Relaxed structures: 4H SiC(0001)A on R-3m Ba3Nb2O8(0001)

4 cells of SiC(0001)A on 1 of Ba3Nb2O8(0001), with [1-210] along [1-210]; the film is strained by −2.3% and −2.3% in the plane and +0.6% along its normal. The learned potential PET-MAD placed the film on the substrate, for up to three pairs of terminations. DFT then relaxed up to 6 Å on each side of the interface, with the rest of the substrate held and the rest of the film rigid, and the same atoms of each slab alone.

The interface (9 Ba, 40 C, 6 Nb, 24 O and 40 Si atoms), relaxed in r2SCAN+rVV10:
119
Lattice="6.0061 0 0 -3.003 5.2014 0 0 0 60.48" pbc="T T F"
Ba 3 5.2 7.413
O 2.592 0.048 7.991
O 4.671 2.223 8.004
O 1.748 2.94 8.015
Nb 3.003 1.732 8.624
O -2.994 5.19 9.847
Ba -0.007 3.478 10.063
O 3.01 1.703 10.471
Nb 0 0 11.694
O 0 1.741 12.308
O -1.495 4.331 12.308
O 1.495 4.331 12.308
Ba 3.003 1.734 13.005
Ba 0 3.468 14.399
O 1.508 0.871 15.096
O 4.498 0.871 15.096
O 3.003 3.46 15.096
Nb 0 0 15.72
O 0 3.468 16.96
Ba 3.003 1.734 17.26
O 0 0 17.56
Nb 0 3.468 18.8
O 3.003 0.007 19.424
O 1.508 2.597 19.424
O 4.498 2.597 19.424
Ba 0 0 20.121
Ba 3.003 1.734 21.515
O 0 1.726 22.212
O -1.508 4.338 22.212
O 1.508 4.338 22.212
Nb 0 3.468 22.884
O 2.927 0.099 24.323
O 4.364 2.599 24.319
Ba -2.974 5.177 24.334
Nb 3.081 1.676 25.35
O 1.558 0.919 26.594
O 4.401 0.911 26.637
O 2.973 3.368 26.595
Ba -0.025 3.466 26.583
Si 1.473 0.864 28.275
Si 4.47 0.869 28.334
Si 2.976 3.467 28.276
C 2.967 0.057 28.941
C 1.536 2.562 28.942
C 4.421 2.576 28.942
C 2.976 5.198 28.872
Si 1.47 2.598 30.794
Si 4.479 2.603 30.793
Si -0.033 5.192 30.792
Si 2.976 5.196 30.795
C -0.029 1.727 31.437
C -1.534 4.332 31.442
C 1.475 4.332 31.436
C 2.976 1.729 31.464
Si -0.029 1.729 33.329
Si 2.974 1.73 33.334
Si -1.532 4.332 33.331
Si 1.473 4.331 33.329
C 1.472 2.597 33.98
C 4.475 2.597 33.98
C -0.029 5.198 33.98
C 2.974 5.198 33.98
Si 1.472 2.598 35.858
Si 4.475 2.598 35.858
Si -0.029 5.198 35.858
Si 2.974 5.198 35.858
C 1.472 0.864 36.504
C 4.475 0.864 36.504
C -0.029 3.464 36.504
C 2.974 3.464 36.504
Si 1.472 0.864 38.389
Si 4.475 0.864 38.389
Si -0.029 3.465 38.389
Si 2.974 3.465 38.389
C 1.472 2.598 39.041
C 4.475 2.598 39.041
C -0.029 5.198 39.041
C 2.974 5.198 39.041
Si 1.472 2.597 40.918
Si 4.476 2.597 40.918
Si -0.029 5.198 40.918
Si 2.974 5.198 40.918
C -0.029 1.73 41.564
C 2.974 1.73 41.564
C -1.531 4.331 41.564
C 1.472 4.331 41.564
Si -0.029 1.73 43.45
Si 2.974 1.73 43.45
Si -1.53 4.331 43.45
Si 1.472 4.331 43.45
C 1.472 2.597 44.101
C 4.475 2.597 44.101
C -0.029 5.198 44.101
C 2.974 5.198 44.101
Si 1.472 2.598 45.979
Si 4.475 2.598 45.979
Si -0.029 5.198 45.979
Si 2.974 5.198 45.979
C 1.472 0.864 46.625
C 4.475 0.864 46.625
C -0.029 3.464 46.625
C 2.974 3.464 46.625
Si 1.512 0.885 48.508
Si 4.438 0.885 48.508
Si 2.975 3.42 48.508
Si -0.029 3.464 48.559
C 2.975 5.197 48.961
C 1.467 2.6 49.212
C 4.481 2.599 49.211
C -0.028 5.191 49.21
Si 2.974 5.2 50.729
Si 2.974 0.017 51.232
Si 1.491 2.584 51.235
Si 4.457 2.585 51.233
C 2.974 1.728 51.647
C -0.03 1.605 51.694
C -1.638 4.391 51.69
C 1.579 4.391 51.69
Si 2.977 5.19 52.912

The strained slab of 4H SiC(0001)A alone (40 C and 40 Si atoms), relaxed in r2SCAN+rVV10:
80
Lattice="6.0061 0 0 -3.003 5.2014 0 0 0 38.4" pbc="T T F"
Si 2.927 2.492 7.069
Si -1.531 5.172 7.069
Si 1.385 5.169 7.066
C 1.398 1.695 7.334
C 4.461 1.695 7.325
C -0.074 4.243 7.325
C 2.93 4.277 7.378
Si 1.409 1.688 9.214
Si 4.445 1.686 9.213
Si -0.075 4.261 9.213
Si 2.929 4.279 9.329
C -0.076 0.817 9.893
C 2.927 0.812 9.891
C -1.571 3.408 9.893
C 1.421 3.41 9.893
Si -0.075 0.816 11.788
Si 2.928 0.811 11.766
Si -1.572 3.409 11.788
Si 1.422 3.41 11.788
C 1.427 1.678 12.427
C 4.43 1.678 12.427
C -0.075 4.279 12.427
C 2.928 4.279 12.427
Si 1.427 1.679 14.304
Si 4.43 1.679 14.304
Si -0.075 4.279 14.304
Si 2.928 4.279 14.304
C -0.075 2.546 14.95
C 2.928 2.546 14.95
C -1.576 5.146 14.95
C 1.427 5.146 14.95
Si -0.075 2.546 16.836
Si 2.928 2.546 16.836
Si -1.576 5.146 16.836
Si 1.427 5.146 16.836
C 1.427 1.679 17.487
C 4.43 1.679 17.487
C -0.075 4.279 17.487
C 2.928 4.279 17.487
Si 1.427 1.678 19.365
Si 4.43 1.678 19.365
Si -0.075 4.279 19.365
Si 2.928 4.279 19.365
C -0.075 0.811 20.011
C 2.928 0.811 20.011
C -1.576 3.412 20.011
C 1.427 3.412 20.011
Si -0.075 0.811 21.896
Si 2.929 0.811 21.896
Si -1.576 3.412 21.896
Si 1.427 3.412 21.896
C 1.427 1.678 22.548
C 4.43 1.678 22.548
C -0.075 4.279 22.548
C 2.928 4.279 22.548
Si 1.427 1.679 24.425
Si 4.43 1.679 24.425
Si -0.075 4.279 24.425
Si 2.928 4.279 24.425
C -0.075 2.546 25.072
C 2.928 2.546 25.072
C -1.576 5.146 25.072
C 1.427 5.146 25.072
Si -0.074 2.545 27.005
Si 2.93 2.501 26.955
Si -1.537 5.168 26.955
Si 1.39 5.168 26.954
C 2.929 4.278 27.407
C 1.422 1.681 27.658
C 4.436 1.68 27.658
C -0.074 4.272 27.657
Si 2.929 4.281 29.175
Si 1.445 1.665 29.681
Si 4.412 1.666 29.679
Si -0.074 4.3 29.678
C -0.075 0.686 30.14
C 2.929 0.809 30.093
C -1.683 3.472 30.137
C 1.534 3.472 30.137
Si 2.931 4.271 31.359
